Relaxed surfaces of TaSb3Ag4O12 (R3m)

Miller indices refer to the conventional cell with roughly a = 7.3 Å, c = 17.9 Å. A slab's termination, or an adsorbate's site, needn't be the most stable one. Unless it was free, the lattice is the bulk crystal's, which may come from another functional.

A (10-11) slab (16 Ag, 48 O, 12 Sb and 4 Ta atoms), relaxed in r2SCAN with the first 32 atoms held:
80
Lattice="7.3095 0 0 0.0428 12.6356 0 0 0 26.8071" pbc="T T F"
Sb 5.47 1.052 11.456
Sb 3.66 4.199 11.456
Ta 7.3 4.198 11.456
Sb 1.837 7.37 11.456
Ta 3.666 10.516 11.456
Sb 7.336 10.517 11.456
O 3.999 2.3 11.896
O 6.882 2.333 11.863
O 5.478 4.775 11.863
O 0.365 8.617 11.896
O 3.249 8.651 11.863
O 1.845 11.093 11.863
O 5.498 0.639 13.404
O 0.421 4.446 13.368
O 3.317 4.43 13.404
O 1.864 6.956 13.404
O 6.993 10.748 13.404
O 4.098 10.764 13.368
Sb 1.837 5.26 14.445
Sb 5.513 11.578 14.445
Ag 3.913 2.251 14.542
Ag 0.28 8.568 14.542
Ag 7.033 2.27 14.556
Ag 5.5 4.937 14.556
Ag 3.4 8.588 14.556
Ag 1.866 11.255 14.556
O 1.816 3.57 15.473
O 0.365 6.092 15.473
O 3.249 6.072 15.516
O 5.492 9.888 15.473
O 4.042 12.409 15.473
O 6.925 12.39 15.516
O 5.264 3.993 7.055
Ag 4.693 5.938 7.787
O 0.124 2.002 7.974
O 4.334 8.011 8.141
Sb 2.621 8.994 8.255
Sb 5.787 2.982 8.543
Ag 2.043 2.736 8.791
Ag 6.035 9.151 8.768
Ag 0.313 12.595 8.756
Ag 7.126 6.567 8.858
Ag 3.059 0.121 9.023
O 5.274 1.318 9.446
O 4.038 3.732 9.5
O 6.88 4.207 9.526
O 1.722 7.766 9.495
O 0.314 10.449 9.462
O 3.316 10.358 9.476
O 3.3 6.091 11.018
O 1.823 3.628 11.091
O 0.43 6.076 11.132
Ag 5.393 7.341 11.098
O 5.497 9.959 11.146
O 4.096 12.395 11.132
O 6.993 12.461 11.141
Ag 1.786 1.059 11.423
O 1.797 11.876 16.755
O 3.334 1.905 16.924
O 5.444 5.549 16.949
O 3.891 8.203 16.859
O 0.43 1.799 17.117
Ag 5.463 3.06 17.112
Ag 1.722 9.364 17.166
Sb 1.821 3.128 17.334
Sb 7.246 6.161 17.34
Sb 5.314 9.437 17.33
O 6.75 8.079 17.373
Sb 3.569 12.561 17.385
Ta 7.28 12.477 17.478
Ta 3.575 6.262 17.637
O 5.401 0.409 17.884
O 0.302 4.302 17.901
O 6.769 10.635 17.876
O 3.112 4.358 18.049
O 1.66 6.781 17.953
O 3.936 10.669 17.959
O 1.096 0.054 19.032
O 2.408 0.562 19.032
O 4.421 6.859 19.052

A (11-20) slab (12 Ag, 36 O, 9 Sb and 3 Ta atoms), relaxed in r2SCAN with the first 24 atoms held:
60
Lattice="7.3095 0 0 0.0428 10.3219 0 0 0 26.638" pbc="T T F"
Ag 5.486 2.776 11.213
Sb 1.84 2.577 11.49
Sb 5.516 7.738 11.504
Ag 1.853 7.937 11.781
O 0.359 3.855 11.862
O 3.255 3.862 11.9
O 4.103 6.456 11.911
O 6.987 6.465 11.865
O 1.812 1.791 13.319
O 5.508 4.462 13.319
Ta 3.686 5.168 13.319
Sb 7.326 5.167 13.319
O 1.84 5.872 13.319
O 5.537 8.525 13.319
Ag 0.319 10.116 13.319
Ag 3.439 10.14 13.319
O 3.255 3.862 14.738
O 4.103 6.456 14.727
O 0.359 3.855 14.776
O 6.987 6.465 14.773
Ag 1.853 7.937 14.857
Sb 1.84 2.577 15.148
Sb 5.516 7.738 15.134
Ag 5.486 2.776 15.425
O 0.87 3.529 6.941
Ag 6.081 3.387 7.631
O 3.818 3.708 7.824
Sb 2.161 2.681 7.999
O 3.302 1.053 8.084
O 0.666 1.239 8.415
Ag 4.448 5.378 9.016
O 5.492 0.051 9.234
O 1.856 9.439 9.608
Ta 0.061 0.058 9.707
O 1.689 3.393 9.722
O 5.522 7.083 9.652
Sb 3.632 10.288 9.665
Ag 7.05 5.085 9.825
O 3.349 1.369 10.98
O 0.363 1.268 11.118
O 6.994 9.027 11.134
O 4.011 9.083 11.156
O 0.363 1.268 15.52
O 6.994 9.027 15.504
O 4.011 9.083 15.482
O 3.349 1.369 15.658
Ag 7.05 5.085 16.813
Ta 0.061 0.058 16.931
O 1.689 3.393 16.916
O 5.522 7.083 16.986
O 1.856 9.439 17.03
Sb 3.632 10.288 16.973
O 5.492 0.051 17.404
Ag 4.448 5.378 17.622
O 0.666 1.239 18.223
O 3.302 1.053 18.554
Sb 2.161 2.681 18.639
O 3.818 3.708 18.814
Ag 6.081 3.387 19.007
O 0.87 3.529 19.697

A (10-11) slab (8 Ag, 24 O, 6 Sb and 2 Ta atoms), relaxed in r2SCAN with the first 10 atoms held:
40
Lattice="7.3095 0 0 -3.6762 6.3178 0 0 0 26.71" pbc="T T F"
O 6.888 0.242 12.23
O 3.993 0.227 12.265
O 5.445 2.753 12.265
Sb 5.473 1.056 13.306
Ag 1.81 0.733 13.418
Ag -0.28 4.365 13.404
Ag 3.91 4.385 13.418
O -0.365 1.888 14.335
O 1.818 5.684 14.335
O 4.061 1.868 14.378
Ag -0.432 1.912 7.727
Ag 1.763 5.73 7.727
Ag 4.021 1.891 7.789
O -1.849 3.433 8.339
O -3.504 6.219 8.309
O -0.264 6.189 8.339
O -0.382 1.905 10.093
O 3.946 1.934 10.084
O 1.795 5.69 10.093
Sb -1.832 3.181 10.331
Ta -3.635 6.294 10.262
Sb -0.038 6.302 10.331
Ag 1.803 3.167 10.641
O 1.828 0.561 10.683
O 4.068 4.456 10.683
O -0.385 4.425 10.752
O 1.844 1.508 15.786
O 0.327 4.015 15.798
O 3.258 3.966 15.786
Ag -1.879 5.284 16.114
Sb 0.024 2.085 16.279
Sb 1.843 5.249 16.279
Ta 3.699 2.076 16.396
O 4.095 0.22 16.601
O 7.046 0.152 16.582
O 5.502 2.668 16.601
O 0.352 2.319 18.18
O 3.169 2.381 18.188
O 1.806 4.847 18.18
Sb 1.724 3.212 19.199

A (10-14) slab (12 Ag, 36 O, 9 Sb and 3 Ta atoms), relaxed in r2SCAN with the first 20 atoms held:
60
Lattice="7.288 0 0 0 10.322 0 0 0 24.4816" pbc="T T F"
O 1.408 1.297 11.105
O 5.88 1.297 11.105
O 2.187 3.856 11.183
O 5.101 3.856 11.183
Ag 3.644 10.117 11.249
Ta 0 0.007 11.517
Sb 3.644 5.167 11.532
Ag 0 4.978 11.784
O 2.19 6.463 11.876
O 5.098 6.463 11.876
O 1.419 9.022 11.943
O 5.869 9.022 11.943
O 3.644 4.454 13.347
O 3.644 8.517 13.335
O 0 0.704 13.366
Ag 1.538 2.769 13.362
Ag 5.75 2.769 13.362
O 0 6.944 13.377
Sb 1.829 7.73 13.352
Sb 5.459 7.73 13.352
O 0.592 9.58 6.491
O 4.252 5.876 6.553
Ag 0.836 7.633 6.979
Ag 5.106 7.629 7.056
O 1.534 5.845 7.549
O 5.301 9.558 7.56
Ag 3.453 0.176 7.946
Sb 7.054 0.081 7.981
Ag 6.942 5.016 7.995
Ta 3.326 5.164 8
O 5.99 1.661 8.077
O 2.432 3.503 8.124
O 1.475 1.094 8.312
O 5.048 4.078 8.401
O 3.695 1.757 9.736
Sb 1.846 2.525 9.69
Sb 5.479 2.64 9.699
O 0.056 3.399 9.682
O 3.556 5.908 9.677
O 7.241 9.61 9.683
Ag 0.06 5.044 14.728
O 5.2 6.299 14.695
O 2.227 6.42 14.72
O 5.737 9.039 14.791
O 1.463 9.059 14.766
Ag 3.62 10.286 14.976
Sb 7.229 10.243 15.22
Ta 3.705 5.321 15.349
O 1.459 1.246 15.538
O 5.788 1.322 15.626
O 1.992 4.068 15.649
O 4.777 3.856 16.141
Sb 1.68 2.626 16.835
O 3.661 6.518 16.845
Ag 1.875 7.961 16.862
Ag 5.425 7.954 16.953
O 7.268 9.359 16.969
Sb 5.345 2.372 17.287
O 0.028 3.11 17.567
O 3.183 2.07 17.772

A (10-17) slab (20 Ag, 60 O, 15 Sb and 5 Ta atoms), relaxed in r2SCAN with the first 35 atoms held:
100
Lattice="7.288 0 0 -3.644 15.8938 0 0 0 26.3658" pbc="T T F"
O 3.644 1.336 11.252
O -1.419 8.876 11.752
O 1.419 8.876 11.752
O 3.644 14.799 11.795
O 2.187 3.674 12.201
O 5.101 3.674 12.201
Sb 3.644 5.03 12.239
Ag -1.538 13.162 12.197
Ag 1.538 13.162 12.197
O 2.19 6.371 12.275
O 5.098 6.371 12.275
Ag 0 4.904 12.528
O 1.408 1.165 12.713
O 5.88 1.165 12.713
O 0 11.153 12.676
O 3.644 8.705 13.223
Ag 0 15.63 13.199
Ta 0 0.005 13.41
Sb 1.829 7.943 13.421
Sb 5.459 7.943 13.421
O 0 7.184 13.625
O -2.225 14.724 14.125
O 2.225 14.724 14.125
O 3.644 4.753 14.169
Ag 1.538 3.116 14.571
Ag 5.75 3.116 14.571
O -1.457 9.522 14.574
O 1.457 9.522 14.574
Sb 0 10.878 14.612
O -1.454 12.219 14.649
O 1.454 12.219 14.649
Ag 3.644 10.752 14.901
O 0 1.108 15.05
O 2.236 7.014 15.086
O 5.052 7.014 15.086
O -1.114 8.55 6.389
O 1.76 8.651 6.866
Ag 3.924 9.295 6.975
Ag 5.634 6.683 7.054
Ag 1.938 6.639 7.158
O 1.299 11.182 7.225
Sb 0.15 9.592 7.365
O -1.443 10.863 7.428
O 2.225 4.638 7.482
O 5.153 4.765 7.589
Ag 5.937 1.492 7.844
Ag 0.043 4.35 7.764
Ag 1.382 1.502 7.858
O 3.664 15.615 7.894
O 3.597 11.766 8.34
Ta 3.669 4.245 8.708
O -0.064 12.993 8.712
Sb -1.827 12.114 8.845
Sb 1.745 12.189 8.81
O 0.04 9.278 9.249
O 2.325 2.9 9.324
O 4.96 2.877 9.3
O -2.269 13.745 9.749
O 2.163 13.836 9.674
Sb 3.642 15.154 9.812
O 5.772 0.466 10.047
O 1.537 0.441 10.054
O 3.635 5.249 10.23
Ag -0.016 15.009 10.247
O 1.546 11.244 10.447
O -1.609 11.185 10.485
O -0.001 2.81 10.794
Sb 1.823 2.103 11.066
Sb 5.464 2.105 11.067
Ta -0.002 9.922 11.09
Ag 3.63 10.277 11.479
Ag -0.038 5.656 15.539
O -0.021 14.579 15.59
Sb 1.798 13.81 15.834
Ta 3.642 6.017 15.923
Sb -1.822 13.76 15.852
O 3.611 13.041 16.014
O 1.94 2.014 16.427
O 0.038 10.425 16.508
O 2.356 4.719 16.663
O 5.205 4.858 16.664
Ag 3.854 0.773 16.777
Sb 0.112 0.825 16.948
O 5.851 2.225 16.943
O -2.226 15.286 17.028
O 2.226 15.459 16.957
O 3.72 7.26 17.418
O -1.463 12.608 17.452
O 1.209 12.936 17.454
Ag 2.457 8.902 17.818
Sb 1.809 3.292 17.9
Ag 3.76 11.579 17.944
Ta 0.096 11.393 18.04
Ag 5.11 8.814 18.083
Sb 5.56 3.722 18.204
O 0.246 4.395 18.165
O 0.653 1.726 18.598
O 3.495 3.074 18.732
O 1.798 10.693 18.673
O -1.124 10.368 19.036

A (20-25) slab (20 Ag, 60 O, 15 Sb and 5 Ta atoms), relaxed in r2SCAN with the first 38 atoms held:
100
Lattice="7.288 0 0 -3.644 15.9233 0 0 0 26.7456" pbc="T T F"
O 0 13.723 11.22
Ag 0 7.448 11.32
O 2.236 8.943 11.524
O 5.052 8.943 11.524
Ta 3.644 7.593 11.629
O 2.225 6.223 11.744
O 5.063 6.223 11.744
Ag -1.538 15.734 11.69
Ag 1.538 15.734 11.69
O 0 1.455 12.062
O -1.457 11.416 12.188
O 1.457 11.416 12.188
O 3.644 3.872 12.663
Sb 1.815 4.642 12.819
Sb 5.473 4.642 12.819
Sb 0 12.612 12.828
O 0 5.412 12.983
Ag 3.644 12.37 13.031
O -1.454 13.795 13.461
O 1.454 13.795 13.461
O 3.644 7.847 13.589
Ag 3.644 1.571 13.69
O 1.408 3.066 13.893
O 5.88 3.066 13.893
Ta 0 1.716 13.998
O 1.419 0.346 14.113
O 5.869 0.346 14.113
Ag -2.106 9.858 14.059
Ag 2.106 9.858 14.059
O 0 11.501 14.431
O 2.187 5.539 14.557
O 5.101 5.539 14.557
O 3.644 13.918 15.032
Sb 3.644 6.735 15.198
Sb -1.815 14.689 15.189
Sb 1.815 14.689 15.189
Ag 0 6.493 15.4
O 0 15.459 15.352
O 3.073 1.142 7.454
O 3.523 15.892 7.547
Sb 5.282 0.784 7.964
O 1.342 7.112 8.083
Sb 3.139 8.124 8.065
Sb 1.587 0.352 8.232
Ag 0.804 5.151 8.498
Ag -0.39 8.197 8.508
O 1.036 14.917 8.587
O 0.095 3.171 8.654
O 2.219 9.701 8.723
O -2.124 9.404 8.766
O -1.659 14.484 8.759
Ag 3.684 13.225 9.134
O -1.247 12.066 9.314
O 1.489 12.255 9.385
Ta 0.03 13.451 9.38
Ag 5.684 5.841 9.504
O 3.716 7.192 9.684
O 5.649 1.257 9.885
O 1.431 1.107 9.975
O 0.049 9.817 10.349
Sb -1.805 10.464 10.392
Sb 1.864 10.532 10.442
Sb -0.028 2.559 10.462
O 3.688 11.306 10.564
Ag 3.631 2.387 10.833
O 5.829 3.777 11.032
O 1.483 3.636 11.105
O 5.084 8.044 15.709
O -0.009 1.892 16.04
O 1.332 10.165 15.984
Ag 3.732 11.712 16.013
O 1.537 13.008 16.171
O -1.372 13.056 16.177
O 2.323 7.613 16.446
Ta 0.133 11.776 16.578
O -1.485 10.571 16.656
O 3.813 5.592 16.806
O -2.185 15.606 16.898
O 2.161 15.565 16.887
Ag 0.865 3.598 16.989
Sb 5.245 8.907 17.42
O -0.177 8.321 17.647
Sb 1.682 9.15 17.628
Sb -0.085 0.749 17.716
O 3.554 9.871 17.705
Ag 3.491 1.358 18.072
O 1.221 5.322 18.069
O 0.866 10.856 18.216
O -0.121 13.066 18.288
O 1.373 1.925 18.354
Ag -0.689 6.164 18.358
Ta 2.944 6.233 18.368
O 5.681 1.709 18.515
O 4.773 7.409 18.546
Ag -1.817 14.142 18.528
Ag 1.753 14.08 18.67
Ag 4.959 3.596 19
O 2.079 7.864 19.042
O 3.669 15.147 19.024
O 3.693 5.119 19.598

A (21-31) slab (20 Ag, 60 O, 15 Sb and 5 Ta atoms), relaxed in r2SCAN with the first 38 atoms held:
100
Lattice="7.3095 0 0 3.719 15.9059 0 0 0 26.4105" pbc="T T F"
O 3.353 12.653 11.236
O 7.78 12.655 11.282
O 1.812 2.578 11.357
Ag 9.162 8.913 11.447
O 4.103 7.442 11.659
O 6.987 7.461 11.702
Ag 0.276 0.634 11.815
Ag 3.396 0.658 11.809
Sb 5.516 8.782 11.762
O 4.035 10.112 11.831
O 6.931 10.128 11.866
O 9.213 14.991 12.179
O 3.255 4.92 12.264
O 7.669 4.921 12.303
O 5.516 12.409 12.787
Sb 3.692 11.723 12.949
Ta 7.362 11.724 12.948
Sb 1.84 3.762 12.958
O 9.184 11.036 13.11
Ag 5.486 4.02 13.182
O 3.311 2.606 13.6
O 7.737 2.608 13.647
O 5.488 8.437 13.722
Ag 5.529 14.772 13.811
O 7.78 13.3 14.024
O 3.353 13.319 14.067
Sb 9.192 14.641 14.127
O 3.993 0.064 14.196
O 6.888 0.081 14.231
Ag 3.952 6.493 14.18
Ag 7.072 6.516 14.174
O 1.861 4.944 14.544
O 6.931 10.778 14.629
O 4.035 10.779 14.668
O 5.473 2.362 15.152
Sb 3.649 1.676 15.313
Ta 7.319 1.676 15.313
Sb 5.516 9.621 15.322
O 6.054 0.339 7.377
O 6.866 9.262 7.456
O 3.864 9.071 7.664
O 1.14 2.028 8.008
Sb 7.239 15.889 8.187
Ag 9.04 8.231 8.321
Sb 5.499 8.241 8.359
O 5.392 15.304 8.489
Ta 7.306 0.447 8.618
Ag 7.752 10.861 8.564
Ag 3.174 10.78 8.765
O 4.305 6.78 8.94
O 6.985 6.979 8.889
O 9.146 12.437 8.974
O 3.389 1.596 9.428
O 3.312 4.256 9.394
O 7.745 4.296 9.437
Sb 1.866 2.994 9.466
Ag 5.197 3.026 9.666
O 7.698 14.88 9.825
O 10.564 14.86 9.793
O 5.499 9.316 9.898
O 6.722 1.632 10.028
O 1.857 6.501 10.374
Ta 3.69 5.933 10.529
Sb 7.312 5.878 10.541
Sb 9.18 13.715 10.527
Ag 5.473 13.987 10.741
O 5.513 5.121 10.768
O 1.819 1.044 15.533
Ag 9.156 10.613 15.572
O 4.034 8.471 16.043
Ag 5.451 4.699 16.143
O 6.984 8.53 16.095
O 9.087 14.278 16.087
O 7.673 3.363 16.229
O 3.349 3.334 16.312
Sb 1.851 4.606 16.533
O 7.65 5.95 16.629
O 3.296 5.924 16.668
Ag 3.806 12.587 16.817
O 5.443 10.798 16.906
O 4.107 0.799 17.065
Ag 7.795 12.636 17.07
O 6.787 0.942 17.164
Sb 7.246 7.518 17.706
Ta 3.713 7.606 17.652
Sb 9.282 15.392 17.661
O 5.462 6.716 17.955
O 1.837 7.7 18.128
O 3.534 14.374 18.247
O 1.818 4.127 18.447
Ag 5.734 14.662 18.358
Ag 3.141 2.272 18.467
Ag 7.704 2.457 18.518
O 4.279 9.014 18.751
Sb 5.727 10.448 18.794
O 7.921 14.644 18.762
O 7.351 11.526 18.882
O 6.933 8.885 19.039
Ag 9.594 11.388 19.039
O 4.428 11.633 19.478

A (11-23) slab (16 Ag, 48 O, 12 Sb and 4 Ta atoms), relaxed in r2SCAN with the first 29 atoms held:
80
Lattice="7.3095 0 0 -3.6762 12.0891 0 0 0 27.4052" pbc="T T F"
O 1.759 3.016 11.709
O -0.402 1.439 11.782
O 4.012 1.477 11.773
Sb -0.059 3.317 12.347
Ta 3.581 3.318 12.348
Sb 1.751 9.364 12.335
O 1.73 11.341 12.272
O 1.779 7.374 12.405
Ag -1.896 9.699 12.397
O 3.163 5.141 12.911
O 0.28 5.186 12.9
O 5.427 3.618 12.985
O 3.231 9.573 13.649
O 0.336 9.542 13.673
Ag -3.482 12.031 13.733
Ag -0.362 12.02 13.711
Sb 1.751 6.056 13.897
O 0.28 2.556 14.141
O 3.163 2.594 14.114
Ag 5.414 5.891 14.195
O -1.917 8.515 14.82
O 3.231 6.938 14.893
O 0.336 6.976 14.884
Sb 1.751 2.773 15.446
O 1.73 4.751 15.383
O 1.779 0.784 15.517
Ag 5.414 3.109 15.509
Ta -0.096 8.816 15.459
Sb 3.574 8.816 15.458
O -3.438 11.346 7.554
Sb -1.906 7.095 7.668
Ag -0.121 1.405 7.858
O 3.983 4.156 7.936
O -0.274 3.58 7.979
O 3.883 8.208 8.223
Ag 1.878 4.024 8.301
O -0.366 8.206 8.316
O 1.643 9.838 8.468
Ag 1.82 7.167 8.584
Ta 3.546 10.161 8.898
Sb 5.441 3.914 9.208
O 5.423 1.887 9.303
O -1.75 6.014 9.295
Sb -0.043 9.861 9.375
O -1.916 10.1 9.618
O 0.18 11.722 9.891
O 3.19 11.692 10.004
O -0.45 4.104 10.59
O 4.106 4.078 10.646
Sb 5.404 0.577 10.79
Ag 0.151 6.412 10.781
Ag 3.569 6.675 10.816
O 3.038 9.125 10.85
Ag 1.747 0.507 11.035
O 0.161 9.038 11.096
O 3.899 10.73 15.894
O 1.729 9.137 16.03
O -0.603 10.536 16.351
O 0.188 2.91 16.681
Ag -0.196 5.47 16.728
O 3.18 2.978 16.862
Ag 1.755 11.415 16.989
O -0.606 7.775 17.107
Sb -2.133 11.624 17.077
O 3.96 8.299 17.369
O -0.037 0.52 17.785
O 2.888 0.513 18.235
Ta -0.389 2.393 18.408
O -1.032 4.23 18.428
Sb -1.635 8.558 18.538
Ag 2.01 8.634 18.494
O -2.23 10.406 18.628
Sb 3.217 2.37 18.69
O 5.119 1.75 18.883
O 1.258 2.436 19.292
Ag 0.409 11.064 19.38
Ag 4.769 5.334 19.51
O 0.072 8.959 19.45
O 5.032 7.346 19.809
O 3.477 3.794 19.87

A (11-23) slab (16 Ag, 48 O, 12 Sb and 4 Ta atoms), relaxed in r2SCAN with the first 29 atoms held:
80
Lattice="7.3095 0 0 -3.6762 12.0891 0 0 0 27.4052" pbc="T T F"
O 1.759 3.016 11.709
O -0.402 1.439 11.782
O 4.012 1.477 11.773
Sb -0.059 3.317 12.347
Ta 3.581 3.318 12.348
Sb 1.751 9.364 12.335
O 1.73 11.341 12.272
O 1.779 7.374 12.405
Ag -1.896 9.699 12.397
O 3.163 5.141 12.911
O 0.28 5.186 12.9
O 5.427 3.618 12.985
O 3.231 9.573 13.649
O 0.336 9.542 13.673
Ag -3.482 12.031 13.733
Ag -0.362 12.02 13.711
Sb 1.751 6.056 13.897
O 0.28 2.556 14.141
O 3.163 2.594 14.114
Ag 5.414 5.891 14.195
O -1.917 8.515 14.82
O 3.231 6.938 14.893
O 0.336 6.976 14.884
Sb 1.751 2.773 15.446
O 1.73 4.751 15.383
O 1.779 0.784 15.517
Ag 5.414 3.109 15.509
Ta -0.096 8.816 15.459
Sb 3.574 8.816 15.458
O -3.428 11.328 7.545
Sb -1.912 7.087 7.675
Ag -0.118 1.399 7.851
O 3.985 4.193 7.941
O -0.276 3.593 7.979
O 3.878 8.202 8.231
Ag 1.875 4.051 8.326
O -0.374 8.21 8.313
O 1.64 9.835 8.472
Ag 1.809 7.173 8.598
Ta 3.544 10.158 8.895
Sb 5.443 3.915 9.207
O 5.418 1.893 9.307
O -1.748 6.021 9.314
Sb -0.049 9.862 9.375
O -1.921 10.098 9.631
O 0.176 11.722 9.891
O 3.184 11.695 9.994
O -0.444 4.108 10.588
O 4.109 4.077 10.644
Sb 5.403 0.579 10.788
Ag 0.117 6.424 10.797
Ag 3.575 6.689 10.82
O 3.039 9.126 10.853
Ag 1.745 0.507 11.032
O 0.161 9.034 11.094
O 3.894 10.737 15.871
O 1.731 9.143 16.028
O -0.618 10.539 16.356
O 0.199 2.903 16.691
Ag -0.254 5.458 16.721
Ag 1.698 11.532 16.701
O 3.19 2.971 16.853
O -0.57 7.79 17.124
Sb -2.164 11.638 17.076
O 3.992 8.313 17.365
O -0.112 0.513 17.74
O 2.819 0.534 18.227
Ta -0.428 2.371 18.406
O -1.135 4.161 18.396
Sb -1.574 8.643 18.534
Ag 2.069 8.729 18.47
O -2.296 10.437 18.629
Sb 3.187 2.379 18.69
O 5.069 1.664 18.944
O 1.21 2.435 19.292
O 0.142 9.206 19.347
Ag 0.718 11.28 19.275
Ag 4.74 5.409 19.465
O 3.442 3.85 19.809
O -2.134 7.396 19.807

A (01-15) slab (16 Ag, 48 O, 12 Sb and 4 Ta atoms), relaxed in r2SCAN with the first 29 atoms held:
80
Lattice="7.288 0 0 3.644 12.0988 0 0 0 27.372" pbc="T T F"
O 3.644 0.875 11.607
O 1.454 2.438 11.806
O 5.834 2.438 11.806
O 7.288 4.647 12.192
Sb 1.815 0.565 12.329
Sb 5.473 0.565 12.329
Ta 7.288 6.617 12.343
Ag 3.644 6.949 12.264
O 7.288 8.566 12.481
O 5.831 10.779 12.854
O 8.745 10.779 12.854
O 7.288 0.248 13.05
Ag 3.644 9.76 13.616
O 5.88 6.445 13.686
O 8.696 6.445 13.686
Sb 7.288 9.909 13.894
O 2.225 1.296 14.096
O 5.063 1.296 14.096
Ag 1.538 3.778 14.065
Ag 5.75 3.778 14.065
O 3.644 7.486 14.725
O 5.834 9.049 14.924
O 8.742 9.049 14.924
O 7.288 11.258 15.31
Ag 7.288 1.461 15.382
Sb 5.473 7.176 15.447
Sb 9.103 7.176 15.447
Ta 3.644 1.129 15.461
O 3.644 3.078 15.599
O 4.803 4.935 7.618
Sb 3.769 8.714 7.567
O 1.364 0.272 7.732
Ag 5.205 2.839 7.89
O 5.689 0.685 8.01
O 2.311 7.526 8.108
Ag 2.325 2.285 8.309
O 7.361 6.137 8.491
O 5.147 7.883 8.662
O 3.445 10.126 8.909
Ta 0.084 0.06 8.996
Sb 5.486 5.965 9.117
Sb 9.097 6.129 9.336
Ag 4.12 0.532 9.406
O 7.41 2.01 9.387
O 1.566 4.212 9.753
O 5.818 4.17 9.899
O 3.648 5.878 10.005
O 4.982 11.933 10.538
O 9.511 11.881 10.569
Ag 3.691 3.317 10.653
Sb 7.308 3.299 10.791
O 5.995 6.729 10.894
Ag 5.256 9.249 10.908
O 8.771 7.04 10.991
Ag 9.521 9.437 10.972
O 5.121 5.264 15.933
O 2.227 5.332 16.126
O 7.317 6.846 16.182
O 5.34 1.005 16.581
Ag 7.379 4.283 16.866
O 2.439 0.887 16.993
O 9.744 8.166 17.031
Sb 3.756 4.39 17.082
Ag 8.815 10.364 17.078
O 5.076 7.755 17.324
O 5.337 3.432 17.862
O 2.245 3.504 18.079
Ag 7.007 7.786 18.344
Sb 5.578 1.523 18.416
O 7.432 2.048 18.542
O 3.756 5.67 18.558
Ta 3.292 7.504 18.619
Sb 2.08 1.682 18.692
O 9.415 11.757 18.939
O 8.833 7.572 19.334
O 3.932 1.71 19.423
Ag 7.37 11.016 19.478
Ag 4.612 10.513 19.649
O 4.191 8.543 19.836
O 1.819 0.259 19.92
